Relaxed point defects in LaLuSe3 (P21/m)

Each is one defect in a periodic cell, named by the atoms that it adds and removes. Nearby atoms may have rearranged, and its site needn't be the most stable one. Unless it was free, the lattice is the bulk crystal's, which may come from another functional.

One Se vacancy (La16Lu16Se47, charge +2), loosely relaxed in r2SCAN+rVV10:
79
Lattice="1.0505 10.0941 -6.7658 1.0505 -10.0941 -6.7658 -15.6013 0 -0.0017" pbc="T T T"
Lu -1.82 0.058 -12.959
Se -7.278 -0.633 -12.625
Se -11.318 -0.488 -11.984
Se -1.685 2.523 -11.807
Se 0.465 -0.474 -11.442
Se -5.787 2.52 -11.037
La -9.069 -2.478 -10.93
Se -3.612 -0.639 -10.947
La -10.758 2.522 -10.467
La -13.056 -2.462 -10.276
Lu -6.241 -5.049 -10.139
Lu -6.196 -0.016 -10.15
La 0.567 2.519 -9.9
La -1.598 -2.494 -9.703
Se -8.831 -5.722 -9.355
Se -8.802 0.626 -9.332
La -3.401 2.525 -9.334
Se -8.802 4.416 -9.336
Se -6.687 -2.527 -9.229
Se -12.847 -5.721 -8.884
Se -12.826 0.631 -8.905
Se -12.829 4.413 -8.906
Se -10.731 -2.539 -8.44
Se -10.731 7.58 -8.442
Se -1.169 -5.706 -8.341
Se -1.183 0.623 -8.324
Se -1.187 4.426 -8.324
Se 0.81 -2.457 -7.883
Se 0.812 7.499 -7.882
Se -5.166 -5.711 -7.677
Se -5.176 0.627 -7.664
Se -5.171 4.422 -7.662
Lu -10.622 -5.051 -7.362
Lu -10.62 -0.061 -7.324
Lu -10.622 5.1 -7.326
La -7.535 -7.568 -7.16
Se -3.097 -2.54 -7.16
La -7.501 2.527 -7.177
Se -3.091 7.589 -7.159
Lu 1.029 -4.871 -6.916
Lu -14.545 0.011 -6.713
Lu -14.543 5.031 -6.714
La -5.975 -2.538 -6.351
Se -10.39 2.52 -6.419
La -5.971 7.575 -6.352
Se -10.411 -7.576 -6.296
Lu -2.861 -5.104 -6.2
Lu -2.882 0.016 -6.171
Lu -2.878 5.038 -6.166
Se -8.327 -4.418 -5.855
Se -8.336 -0.674 -5.837
Se -8.338 5.719 -5.84
Se -14.302 2.52 -5.721
Se -12.372 -4.566 -5.223
Se -12.305 -0.654 -5.182
Se -12.302 5.692 -5.184
Se -2.797 2.524 -5.132
Se -0.582 -4.576 -4.671
Se -0.672 -0.657 -4.618
Se -0.667 5.702 -4.615
Se -6.85 2.522 -4.297
Se -4.658 -4.417 -4.187
La -10.123 -2.575 -4.168
Se -4.671 -0.66 -4.164
Se -4.677 5.7 -4.158
La -11.901 2.52 -3.883
La -14.107 -2.582 -3.509
Lu -7.247 -5.038 -3.386
Lu -7.286 -0.004 -3.372
La -0.451 2.524 -3.343
La -2.646 -2.555 -2.939
Se -9.877 0.668 -2.587
La -4.443 2.52 -2.64
Se -7.741 -2.527 -2.465
Se -13.898 0.676 -2.124
Se -2.215 0.664 -1.559
Se -6.22 0.663 -0.908
Lu -11.675 -0.005 -0.599
Lu -0.01 -0.181 -0.15

One La vacancy (La15Lu16Se48, charge -3), loosely relaxed in r2SCAN+rVV10:
79
Lattice="1.0505 10.0941 -6.7658 1.0505 -10.0941 -6.7658 -15.6013 0 -0.0017" pbc="T T T"
Lu -1.844 0.035 -12.917
Se -7.252 -0.639 -12.617
Se -11.251 -0.612 -11.975
Se 0.389 -0.637 -11.407
Se -3.624 -0.832 -11.009
Se -5.605 2.522 -11.004
La -9.048 -2.477 -10.92
La -10.931 2.522 -10.592
La -13.07 -2.55 -10.264
Lu -6.216 -5.058 -10.139
Lu -6.073 0.054 -10.142
La 0.377 2.52 -10.089
Lu -6.08 4.988 -10.137
La -1.545 -2.549 -9.665
Se -8.816 0.64 -9.371
Se -8.821 4.404 -9.375
Se -8.811 -5.741 -9.336
Se -6.652 -2.52 -9.266
Se -12.812 -5.678 -8.906
Se -12.846 0.623 -8.924
Se -12.851 4.425 -8.92
Se -10.716 -2.533 -8.439
Se -1.171 0.56 -8.356
Se -1.18 4.483 -8.358
Se -10.715 7.574 -8.438
Se -1.184 -5.648 -8.346
Se 0.885 -2.558 -7.823
Se 0.884 7.601 -7.822
Se -5.182 -5.702 -7.682
Se -5.306 0.524 -7.571
Se -5.297 4.52 -7.573
Lu -10.591 -5.035 -7.354
Lu -10.64 -0.027 -7.376
Lu -10.642 5.067 -7.372
Se -3.107 -2.518 -7.178
La -7.494 2.532 -7.239
Se -3.106 7.564 -7.182
La -7.497 -7.566 -7.032
Lu 1.051 -10.07 -6.767
Lu 1.043 -5.075 -6.765
Lu 1.012 -0.004 -6.804
Lu 1.005 5.047 -6.801
La -5.968 -2.412 -6.365
Se -10.366 2.52 -6.375
La -5.967 7.45 -6.368
Se -10.404 -7.575 -6.339
Lu -2.893 0.091 -6.298
Lu -2.893 4.959 -6.294
Lu -2.892 -5.087 -6.156
Se -8.303 -4.411 -5.845
Se -8.404 -0.664 -5.806
Se -8.401 5.707 -5.813
Se -14.362 -7.574 -5.662
Se -14.306 2.519 -5.711
Se -2.89 -7.573 -5.18
Se -12.301 -4.447 -5.214
Se -12.296 -0.627 -5.203
Se -12.294 5.667 -5.203
Se -2.775 2.523 -5.077
Se -0.66 -4.416 -4.637
Se -0.68 -0.604 -4.637
Se -0.68 5.65 -4.633
Se -6.833 2.524 -4.326
Se -4.676 -4.228 -4.245
La -10.11 -2.577 -4.157
Se -4.641 -0.583 -4.142
Se -4.646 5.626 -4.137
La -11.926 2.521 -3.868
La -14.12 -2.498 -3.496
Lu -7.264 0.011 -3.369
La -0.432 2.523 -3.313
La -2.594 -2.502 -2.902
Se -9.859 0.691 -2.564
La -4.431 2.517 -2.587
Se -7.713 -2.529 -2.503
Se -13.859 0.635 -2.142
Se -2.231 0.603 -1.571
Se -6.238 0.651 -0.907
Lu -11.643 -0.022 -0.585

One Lu vacancy (La16Lu15Se48, charge -3), relaxed in r2SCAN+rVV10:
79
Lattice="1.0505 10.0941 -6.7658 1.0505 -10.0941 -6.7658 -15.6013 0 -0.0017" pbc="T T T"
Lu -1.815 0 -12.935
Se -7.341 -0.457 -12.666
Se -11.283 -0.609 -12.011
Se 0.412 -0.632 -11.411
La -8.918 -2.236 -10.854
Se -3.509 -0.609 -10.9
Se -5.999 2.433 -10.889
La -10.891 2.508 -10.598
La -13.033 -2.547 -10.266
Lu -6.18 5.02 -10.153
Lu -6.272 -5.022 -10.15
La 0.583 2.544 -10.045
La -1.566 -2.511 -9.699
Se -6.454 -2.433 -9.416
Se -8.946 0.598 -9.398
La -3.537 2.223 -9.444
Se -8.806 -5.769 -9.299
Se -8.829 4.409 -9.347
Se -12.833 -5.642 -8.911
Se -12.867 0.628 -8.89
Se -12.822 4.432 -8.885
Se -10.709 -2.517 -8.429
Se -1.227 4.408 -8.351
Se -10.747 7.559 -8.448
Se -1.201 -5.677 -8.338
Se -1.159 0.609 -8.291
Se 0.852 -2.534 -7.842
Se 0.814 7.571 -7.829
Se -5.18 -5.719 -7.688
Se -5.133 4.251 -7.718
Se -5.119 0.451 -7.635
Lu -10.598 -5.014 -7.354
Lu -10.643 -0.005 -7.362
La -7.415 2.283 -7.435
Lu -10.575 5.071 -7.301
Se -3.23 7.566 -7.208
Se -3.03 -2.544 -7.136
La -7.548 -7.618 -6.993
Lu 1.042 -5.049 -6.765
Lu 1.044 5.045 -6.768
Lu 1.048 -0.023 -6.743
La -5.958 -2.476 -6.544
Se -10.475 -7.555 -6.397
Se -10.271 2.526 -6.327
Lu -2.895 -5.085 -6.183
Lu -2.925 5.02 -6.236
Lu -2.898 0.026 -6.148
La -6.084 7.81 -6.096
Se -8.329 -0.677 -5.864
Se -8.318 -4.375 -5.846
Se -8.367 5.843 -5.82
Se -14.352 -7.565 -5.698
Se -14.319 2.519 -5.705
Se -12.305 -4.416 -5.209
Se -12.303 -0.621 -5.184
Se -12.279 5.678 -5.192
Se -2.795 -7.581 -5.105
Se -2.76 2.532 -5.09
Se -0.67 -4.455 -4.613
Se -0.664 -0.635 -4.6
Se -0.685 5.665 -4.646
Se -6.821 2.525 -4.396
Se -4.694 -4.335 -4.245
Se -4.672 5.678 -4.19
La -10.088 -2.525 -4.118
Se -4.668 -0.664 -4.127
La -11.912 2.541 -3.876
La -14.126 -2.534 -3.48
Lu -7.275 -0.007 -3.384
La -0.437 2.539 -3.29
La -2.64 -2.547 -2.896
Se -9.88 0.661 -2.645
La -4.46 2.519 -2.649
Se -7.734 -2.53 -2.363
Se -13.895 0.641 -2.172
Se -2.248 0.614 -1.578
Se -6.228 0.676 -0.905
Lu -11.66 -0.026 -0.628
Lu 0.003 0.016 -0.021

One interstitial Se atom (La16Lu16Se49, charge -2), loosely relaxed in r2SCAN+rVV10:
81
Lattice="1.0505 10.0941 -6.7658 1.0505 -10.0941 -6.7658 -15.6013 0 -0.0017" pbc="T T T"
Lu 2.087 0.039 -13.489
Lu -1.808 0.079 -12.961
Se -7.22 -0.526 -12.712
Se -11.244 -0.577 -11.997
La -9.003 -2.53 -11.379
Se 0.374 -0.594 -11.389
Se -5.753 2.556 -11.068
Se -3.681 -0.567 -10.997
La -10.88 2.384 -10.609
Lu -6.293 0.047 -10.153
La 0.613 2.474 -10.058
La -12.993 -2.524 -9.93
La -1.697 -2.525 -9.942
Se -6.649 -2.527 -9.448
La -3.356 2.48 -9.356
Se -8.812 -5.699 -9.283
Se -8.802 0.651 -9.28
Se -8.782 4.335 -9.343
Se -12.83 -5.594 -8.898
Se -12.833 0.555 -8.893
Se -12.892 4.36 -8.865
Se -10.217 -2.528 -8.83
Se -1.213 4.462 -8.367
Se -1.172 -5.695 -8.294
Se -1.171 0.66 -8.288
Se -10.7 7.569 -8.27
Se 0.344 -2.519 -7.995
Se 0.853 7.573 -7.805
Se -5.185 -5.659 -7.68
Se -5.185 0.616 -7.682
Se -5.14 4.362 -7.702
Lu -10.667 4.943 -7.401
Lu -10.721 -4.774 -7.284
Se -3.175 -2.518 -7.303
Lu -10.708 -0.278 -7.292
La -7.552 -7.545 -7.183
La -7.552 2.503 -7.178
Se -3.115 7.572 -7.074
Se -12.491 -2.524 -6.778
Lu -14.388 -4.821 -6.701
Lu -14.392 -0.216 -6.7
Lu 1.03 5.008 -6.734
La -5.998 -2.529 -6.472
Se -10.414 -7.474 -6.413
Se -10.413 2.423 -6.412
La -5.985 7.567 -6.295
Lu -2.833 -5.011 -6.203
Lu -2.834 -0.025 -6.195
Lu -2.855 4.97 -6.197
Se -8.272 5.569 -5.946
Se -8.358 -4.349 -5.82
Se -8.354 -0.699 -5.818
Se -14.366 -7.506 -5.725
Se -14.372 2.461 -5.721
Se -12.298 5.614 -5.234
Se -2.798 -7.526 -5.108
Se -2.799 2.484 -5.096
Se -12.217 -4.84 -4.826
Se -12.216 -0.212 -4.833
Se -0.647 -4.376 -4.615
Se -0.649 -0.672 -4.61
Se -0.673 5.64 -4.623
Se -6.802 2.487 -4.301
Se -4.683 -4.341 -4.219
Se -4.681 -0.713 -4.216
Se -4.733 5.611 -4.234
La -10.196 -2.521 -4.095
La -11.935 2.647 -3.845
Lu -7.265 -5.023 -3.379
La -14.068 -2.521 -3.416
Lu -7.261 -0.03 -3.374
Lu -7.348 4.992 -3.389
La -0.434 2.574 -3.284
La -2.598 -2.524 -2.867
Se -9.826 0.705 -2.576
La -4.412 2.567 -2.581
Se -7.775 -2.526 -2.402
Se -13.937 0.687 -2.095
Se -2.258 0.594 -1.594
Se -6.195 0.682 -0.932
Lu -11.706 0.097 -0.632

One interstitial Se atom (La16Lu16Se49, charge -1, atomic moments summing to 0.6 μB), loosely relaxed in r2SCAN+rVV10:
81
Lattice="1.0505 10.0941 -6.7658 1.0505 -10.0941 -6.7658 -15.6013 0 -0.0017" pbc="T T T"
Lu -1.815 0.083 -12.962
Se -7.222 -0.526 -12.709
Se -11.254 -0.57 -11.998
La -9.003 -2.528 -11.374
Se 0.379 -0.591 -11.394
Se -5.777 2.562 -11.064
Se -3.669 -0.57 -10.98
La -10.879 2.352 -10.588
Lu -6.28 0.047 -10.154
La -13.011 -2.551 -10.061
La 0.614 2.457 -10.061
La -1.684 -2.518 -9.908
Se -6.66 -2.524 -9.448
La -3.374 2.487 -9.369
Se -8.803 4.336 -9.372
Se -8.809 -5.727 -9.3
Se -8.803 0.647 -9.281
Se -12.823 -5.618 -8.896
Se -12.825 0.481 -8.873
Se -12.871 4.321 -8.88
Se -10.273 -2.529 -8.847
Se -1.216 4.459 -8.376
Se -1.169 -5.676 -8.304
Se -1.18 0.662 -8.296
Se -10.717 7.576 -8.257
Se 0.421 -2.497 -8.019
Se 0.837 7.578 -7.788
Se -5.191 -5.651 -7.679
Se -5.191 0.615 -7.68
Se -5.145 4.363 -7.699
Lu -10.654 4.949 -7.408
Lu -10.655 -4.834 -7.319
Se -3.161 -2.518 -7.299
Lu -10.667 -0.261 -7.294
La -7.545 -7.555 -7.178
La -7.54 2.51 -7.176
Se -3.109 7.575 -7.067
Lu 1.02 5.012 -6.753
Lu 1.024 -10.043 -6.742
Lu -14.45 -4.86 -6.728
Se -12.424 -2.749 -6.654
Lu -14.464 -0.146 -6.705
La -5.987 -2.529 -6.476
Se -10.412 -7.481 -6.374
Se -10.399 2.424 -6.423
La -5.977 7.562 -6.273
Lu -2.828 -5.009 -6.198
Lu -2.856 -0.021 -6.197
Lu -2.864 4.973 -6.198
Se -8.278 5.566 -5.952
Se -8.364 -4.327 -5.804
Se -8.34 -0.694 -5.817
Se -14.335 -7.507 -5.71
Se -14.382 2.48 -5.734
Se -12.302 5.603 -5.242
Se -2.788 -7.522 -5.104
Se -2.812 2.487 -5.104
Se -12.243 -0.225 -4.888
Se -12.266 -4.699 -4.751
Se -0.642 -4.367 -4.607
Se -0.667 -0.645 -4.61
Se -0.669 5.644 -4.63
Se -6.803 2.492 -4.296
Se -4.679 -4.35 -4.217
Se -4.678 -0.71 -4.212
Se -4.719 5.615 -4.209
La -10.161 -2.472 -4.048
La -11.938 2.629 -3.871
Lu -7.256 -5.012 -3.377
La -14.1 -2.457 -3.397
Lu -7.241 -0.026 -3.374
Lu -7.343 4.999 -3.393
La -0.449 2.573 -3.299
La -2.609 -2.523 -2.865
Se -9.836 0.693 -2.59
La -4.407 2.581 -2.585
Se -7.75 -2.52 -2.38
Se -13.931 0.69 -2.106
Se -2.264 0.603 -1.594
Se -6.191 0.699 -0.936
Lu -11.703 0.095 -0.635

One interstitial La atom (La17Lu16Se48, charge +3), loosely relaxed in r2SCAN+rVV10:
81
Lattice="1.0505 10.0941 -6.7658 1.0505 -10.0941 -6.7658 -15.6013 0 -0.0017" pbc="T T T"
Lu -1.662 -0.044 -13.023
Se -7.208 -0.512 -12.601
Se -11.249 -0.588 -12.002
Se -1.605 2.494 -11.795
Se 0.403 -0.619 -11.385
La -9.106 -2.476 -10.975
Se -3.668 -0.422 -11.017
La -10.883 2.487 -10.675
La -13.051 -2.529 -10.212
Se -6.122 2.494 -10.18
Lu -6.253 -0.171 -9.996
Lu -6.267 5.157 -9.987
La 0.67 2.502 -9.917
Se -8.931 -5.604 -9.566
La -1.524 -2.432 -9.648
Se -8.884 0.561 -9.37
Se -8.886 4.415 -9.366
Se -6.777 -2.634 -9.156
Se -12.831 -5.713 -8.935
Se -12.845 0.561 -8.914
Se -12.842 4.441 -8.909
La -3.416 2.501 -8.686
Se -1.197 -5.718 -8.393
Se -10.695 -2.565 -8.43
Se -10.692 7.55 -8.434
Se -1.22 0.51 -8.291
Se -1.226 4.489 -8.284
La -7.777 -7.601 -7.937
Se -5.163 -5.733 -7.779
Se 0.815 -2.582 -7.815
Se 0.812 7.581 -7.821
Se -5.234 0.448 -7.475
Se -5.231 4.551 -7.464
Lu -10.637 -5.055 -7.376
Lu -10.667 -0.067 -7.36
Lu -10.659 5.052 -7.354
La -7.549 2.496 -7.285
Se -3.167 -2.597 -7.202
Se -3.165 7.584 -7.204
Lu -14.524 -5.122 -6.797
Lu -14.544 5.084 -6.751
Lu -14.548 -0.08 -6.746
Se -10.26 -7.604 -6.428
Se -10.365 2.492 -6.396
La -6.002 -2.646 -6.321
La -6.004 7.615 -6.326
Lu -2.714 -5.058 -6.244
Lu -2.861 -0.135 -6.074
Lu -2.852 5.133 -6.054
Se -8.341 -0.768 -5.917
Se -8.352 5.776 -5.908
Se -8.269 -4.571 -5.815
Se -14.401 2.501 -5.819
Se -14.373 -7.601 -5.653
La -5.367 -7.604 -5.515
Se -2.828 2.496 -5.292
Se -12.305 -4.515 -5.229
Se -12.331 -0.668 -5.209
Se -12.325 5.667 -5.21
Se -0.646 -4.487 -4.61
Se -0.662 -0.682 -4.582
Se -0.654 5.679 -4.574
Se -4.718 -4.699 -4.235
La -10.16 -2.603 -4.222
Se -6.979 2.503 -4.242
Se -4.67 -0.819 -4.095
Se -4.675 5.79 -4.078
La -12.039 2.496 -3.992
Lu -7.257 -0.091 -3.541
Lu -7.279 5.092 -3.536
La -14.104 -2.563 -3.445
La -0.436 2.506 -3.367
La -2.572 -2.672 -2.887
Se -9.972 0.497 -2.811
La -4.4 2.508 -2.754
Se -7.832 -2.46 -2.397
Se -13.887 0.623 -2.181
Se -2.239 0.635 -1.628
Se -6.194 0.645 -1.022
Lu -11.697 -0.052 -0.632
Lu -15.568 0.02 -0.036

One interstitial La atom (La17Lu16Se48, charge +2, atomic moments summing to 0.6 μB), relaxed in r2SCAN+rVV10:
81
Lattice="1.0505 10.0941 -6.7658 1.0505 -10.0941 -6.7658 -15.6013 0 -0.0017" pbc="T T T"
Lu -1.684 -0.029 -13.023
Se -7.208 -0.547 -12.585
Se -11.25 -0.598 -11.994
Se -1.589 2.496 -11.839
Se 0.4 -0.625 -11.392
La -9.112 -2.488 -10.968
Se -3.676 -0.431 -11.002
La -10.878 2.492 -10.67
La -13.057 -2.536 -10.215
Se -6.238 2.498 -10.181
Lu -6.266 -0.163 -9.984
La 0.651 2.496 -9.953
Lu -6.274 5.159 -9.985
La -1.527 -2.439 -9.654
Se -8.929 -5.589 -9.562
Se -8.904 0.549 -9.365
Se -8.908 4.441 -9.363
Se -6.778 -2.634 -9.161
Se -12.829 -5.712 -8.937
Se -12.842 0.565 -8.908
La -3.403 2.499 -8.909
Se -12.847 4.432 -8.912
Se -1.176 -5.707 -8.384
Se -10.703 -2.564 -8.422
Se -10.708 7.557 -8.426
Se -1.212 0.523 -8.293
Se -1.214 4.473 -8.291
La -7.725 -7.596 -7.899
Se -5.138 -5.716 -7.775
Se 0.817 -2.578 -7.818
Se 0.813 7.576 -7.817
Se -5.216 0.478 -7.494
Se -5.219 4.519 -7.494
Lu -10.637 -5.057 -7.372
Lu -10.67 5.058 -7.35
Lu -10.664 -0.063 -7.35
La -7.542 2.497 -7.284
Se -3.146 -2.581 -7.19
Se -3.145 7.574 -7.185
Lu -14.51 -5.112 -6.794
Lu 1.044 -0.071 -6.751
Lu 1.047 5.069 -6.754
Se -10.257 -7.6 -6.41
Se -10.366 2.498 -6.392
Lu -2.736 -5.07 -6.25
La -5.987 -2.634 -6.327
La -5.986 7.606 -6.323
Lu -2.861 -0.095 -6.103
Lu -2.859 5.084 -6.095
Se -8.34 -0.772 -5.902
Se -8.35 5.764 -5.896
Se -8.274 -4.551 -5.815
Se -14.387 2.497 -5.801
Se -14.349 -7.597 -5.664
La -5.454 -7.597 -5.486
Se -12.297 -4.502 -5.216
Se -12.336 -0.674 -5.212
Se -2.818 2.494 -5.225
Se -12.334 5.669 -5.208
Se -0.648 -4.483 -4.624
Se -0.668 -0.682 -4.589
Se -0.664 5.672 -4.585
Se -6.943 2.497 -4.259
Se -4.726 -4.677 -4.229
La -10.159 -2.596 -4.201
Se -4.671 -0.813 -4.117
Se -4.67 5.79 -4.106
La -12.022 2.497 -3.969
La -14.112 -2.563 -3.45
Lu -7.258 -0.085 -3.516
Lu -7.269 5.074 -3.511
La -0.432 2.496 -3.358
La -2.581 -2.662 -2.889
Se -9.974 0.493 -2.804
La -4.397 2.508 -2.713
Se -7.834 -2.464 -2.387
Se -13.876 0.614 -2.169
Se -2.227 0.617 -1.621
Se -6.177 0.627 -1.018
Lu -11.679 -0.047 -0.616
Lu -15.564 0.014 -0.029

One interstitial Lu atom (La16Lu17Se48, charge +3), loosely relaxed in r2SCAN+rVV10:
81
Lattice="1.0505 10.0941 -6.7658 1.0505 -10.0941 -6.7658 -15.6013 0 -0.0017" pbc="T T T"
Lu -1.787 0.023 -12.941
Se -7.305 -0.417 -12.54
Se -11.262 -0.563 -11.974
Se -1.825 2.522 -11.834
Se 0.377 -0.615 -11.375
Lu -8.015 2.511 -11.197
Se -5.45 2.525 -11.239
La -9.099 -2.498 -10.994
Se -3.573 -0.68 -10.916
La -11.304 2.521 -10.632
Lu -6.198 -4.953 -10.184
La -13.074 -2.505 -10.24
Lu -6.034 -0.1 -10.057
La 0.51 2.522 -10.052
Lu -6.037 5.141 -10.047
La -1.537 -2.541 -9.633
Se -8.859 -5.637 -9.44
Se -8.78 0.713 -9.36
Se -8.776 4.315 -9.363
Se -6.774 -2.504 -9.191
La -3.31 2.527 -9.201
Se -12.842 -5.639 -8.922
Se -12.867 0.613 -8.897
Se -12.871 4.435 -8.895
Se -10.667 -2.457 -8.458
Se -10.665 7.501 -8.464
Se -1.22 -5.647 -8.354
Se -1.204 0.581 -8.307
Se -1.208 4.471 -8.308
Se 0.851 -2.512 -7.81
Se 0.851 7.556 -7.81
Se -5.163 -5.64 -7.694
La -7.437 -7.567 -7.628
Se -5.185 0.671 -7.617
Se -5.183 4.377 -7.608
Lu -10.644 -4.942 -7.43
Lu -10.673 0.002 -7.305
Lu -10.669 5.04 -7.311
Se -3.145 -2.524 -7.165
Se -3.146 7.574 -7.174
La -7.493 2.526 -6.991
Lu 1.022 -5.026 -6.784
Lu 1.019 -0.005 -6.726
Lu 1.017 5.05 -6.723
Se -10.577 -7.574 -6.579
La -5.957 -2.615 -6.339
Se -10.36 2.522 -6.334
La -5.957 7.651 -6.34
Lu -2.832 -5.072 -6.174
Lu -2.868 0 -6.128
Lu -2.863 5.056 -6.128
Se -8.31 -0.698 -5.9
Se -8.314 5.751 -5.902
Se -14.491 -7.574 -5.775
Se -8.35 -4.636 -5.761
Se -14.337 2.521 -5.713
Se -12.311 -4.491 -5.208
Se -12.312 -0.627 -5.205
Se -12.306 5.668 -5.21
Se -2.839 2.526 -5.109
Se -0.669 -4.438 -4.601
Se -0.674 -0.619 -4.594
Se -0.673 5.667 -4.589
La -10.15 -2.547 -4.236
Se -4.694 -0.694 -4.179
Se -4.695 5.734 -4.176
Se -4.623 -4.379 -4.147
Se -6.986 2.527 -4.077
La -11.983 2.52 -3.862
La -14.125 -2.541 -3.471
Lu -7.244 -0.09 -3.416
La -0.458 2.525 -3.309
La -2.583 -2.504 -2.87
Se -9.905 0.586 -2.669
La -4.417 2.522 -2.589
Se -7.827 -2.542 -2.428
Se -13.894 0.599 -2.163
Se -2.268 0.605 -1.582
Se -6.216 0.598 -0.925
Lu -11.702 -0.107 -0.671
Lu -0.022 -0.025 -0.021

One interstitial Lu atom (La16Lu17Se48, charge +2, atomic moments summing to 0.5 μB), loosely relaxed in r2SCAN+rVV10:
81
Lattice="1.0505 10.0941 -6.7658 1.0505 -10.0941 -6.7658 -15.6013 0 -0.0017" pbc="T T T"
Lu -1.789 0.017 -12.933
Se -7.311 -0.42 -12.54
Se -11.258 -0.588 -11.979
Se 0.379 -0.628 -11.377
Lu -8.086 2.512 -11.21
Se -5.499 2.525 -11.229
La -9.092 -2.511 -10.988
Se -3.58 -0.678 -10.914
La -11.308 2.525 -10.615
Lu -6.194 -4.948 -10.187
La -13.072 -2.515 -10.235
La 0.594 2.525 -10.071
Lu -6.052 -0.084 -10.049
Lu -6.057 5.128 -10.042
La -1.529 -2.539 -9.635
Se -8.852 -5.635 -9.441
Se -8.781 0.705 -9.339
La -3.297 2.529 -9.256
Se -8.777 4.327 -9.341
Se -6.763 -2.502 -9.184
Se -12.845 -5.625 -8.93
Se -12.875 0.597 -8.872
Se -12.879 4.45 -8.866
Se -10.661 -2.455 -8.453
Se -10.661 7.501 -8.465
Se -1.225 -5.637 -8.356
Se -1.2 0.596 -8.307
Se -1.205 4.456 -8.309
Se 0.846 -2.514 -7.806
Se 0.845 7.558 -7.808
Se -5.171 -5.642 -7.689
La -7.454 -7.566 -7.612
Se -5.174 0.677 -7.62
Se -5.174 4.373 -7.612
Lu -10.649 -4.939 -7.431
Lu -10.679 0.021 -7.324
Lu -10.675 5.027 -7.326
Se -3.149 -2.524 -7.165
Se -3.151 7.573 -7.177
La -7.497 2.524 -7.014
Lu 1.024 -5.024 -6.779
Lu 1.033 10.067 -6.779
Lu 1.029 0.001 -6.735
Lu 1.026 5.045 -6.731
Se -10.58 -7.574 -6.64
La -5.962 -2.619 -6.332
Se -10.351 2.523 -6.301
La -5.962 7.651 -6.338
Lu -2.834 -5.071 -6.17
Lu -2.858 0.008 -6.138
Lu -2.853 5.052 -6.138
Se -8.307 -0.699 -5.898
Se -8.311 5.753 -5.899
Se -14.489 -7.573 -5.838
Se -8.358 -4.634 -5.764
Se -14.344 2.52 -5.689
Se -12.31 -4.468 -5.213
Se -12.306 -0.632 -5.2
Se -12.303 5.675 -5.203
Se -2.846 -7.574 -5.091
Se -2.836 2.527 -5.088
Se -0.67 -4.428 -4.605
Se -0.678 -0.621 -4.593
Se -0.676 5.67 -4.586
La -10.143 -2.538 -4.234
Se -4.691 -0.705 -4.185
Se -4.693 5.744 -4.181
Se -4.627 -4.386 -4.145
Se -6.977 2.528 -4.08
La -11.987 2.52 -3.845
La -14.127 -2.533 -3.469
Lu -7.239 -0.093 -3.42
La -0.455 2.523 -3.282
La -2.577 -2.509 -2.873
Se -9.895 0.583 -2.671
La -4.42 2.522 -2.569
Se -7.817 -2.543 -2.426
Se -13.896 0.582 -2.17
Se -2.274 0.593 -1.581
Se -6.224 0.599 -0.919
Lu -11.704 -0.11 -0.671

Se in place of one La atom (La15Lu16Se49, charge +1), relaxed in r2SCAN+rVV10:
80
Lattice="1.0505 10.0941 -6.7658 1.0505 -10.0941 -6.7658 -15.6013 0 -0.0017" pbc="T T T"
Lu -13.456 -0.02 -13.503
Lu -1.781 -0.156 -12.928
Se -7.302 -0.686 -12.575
Se -11.236 -0.618 -11.946
Se -1.91 2.414 -11.894
Se 0.38 -0.692 -11.363
Se -5.612 2.439 -11.081
La -9.106 -2.549 -10.903
Se -3.694 -1.231 -10.862
La -10.93 2.557 -10.62
La -13.031 -2.562 -10.213
Lu -6.254 -4.949 -10.12
Lu -6.303 -0.069 -10.067
Lu -6.109 4.986 -10.096
Se -3.534 1.696 -10.045
La 0.494 2.55 -9.97
Se -8.827 -5.704 -9.403
La -1.344 -2.56 -9.417
Se -8.824 0.71 -9.371
Se -8.776 4.407 -9.373
Se -6.799 -2.518 -9.058
Se -12.825 -5.692 -8.894
Se -12.86 0.637 -8.926
Se -12.854 4.454 -8.916
Se -10.69 -2.525 -8.358
Se -1.205 0.513 -8.376
Se -1.241 -5.667 -8.298
Se -1.193 4.47 -8.339
Se 0.859 7.598 -7.854
Se -5.114 0.791 -7.776
Se -5.12 -5.702 -7.729
Se 0.998 -2.554 -7.681
Se -5.31 4.563 -7.545
Lu -10.61 -5.064 -7.363
Lu -10.656 0.025 -7.387
Lu -10.647 5.109 -7.397
La -7.52 -7.541 -7.283
Se -3.2 7.557 -7.332
La -7.543 2.607 -7.15
Se -3.137 -2.463 -7.064
Lu 1.045 0.028 -6.76
Lu 1.004 5.084 -6.78
Lu 1.045 -5.116 -6.726
La -6.139 7.526 -6.725
Se -10.401 2.562 -6.39
Se -10.301 -7.593 -6.299
Lu -2.851 5.054 -6.319
La -5.99 -2.503 -6.178
Lu -2.885 0.192 -6.19
Lu -2.897 -5.02 -6.15
Se -8.267 -4.52 -5.853
Se -8.319 -0.556 -5.91
Se -8.393 5.702 -5.821
Se -14.361 2.547 -5.728
Se -14.429 -7.605 -5.635
Se -12.29 -4.495 -5.203
Se -12.287 -0.579 -5.2
Se -12.312 5.664 -5.209
Se -2.929 2.666 -4.973
Se -0.676 -4.452 -4.617
Se -0.689 -0.534 -4.621
Se -0.699 5.669 -4.59
La -10.116 -2.561 -4.309
Se -6.719 2.656 -4.257
Se -4.65 -4.371 -4.18
Se -4.664 -0.535 -4.167
Se -4.757 6.31 -4.234
La -11.963 2.521 -3.9
La -14.102 -2.496 -3.492
Lu -7.3 0.116 -3.457
La -0.458 2.548 -3.32
La -2.579 -2.506 -2.964
Se -7.595 -2.492 -2.832
Se -9.858 0.688 -2.592
La -4.428 2.365 -2.421
Se -13.875 0.643 -2.121
Se -11.678 -2.5 -1.755
Se -2.237 0.567 -1.486
Se -6.306 0.534 -0.839
Lu -11.667 -0.029 -0.585
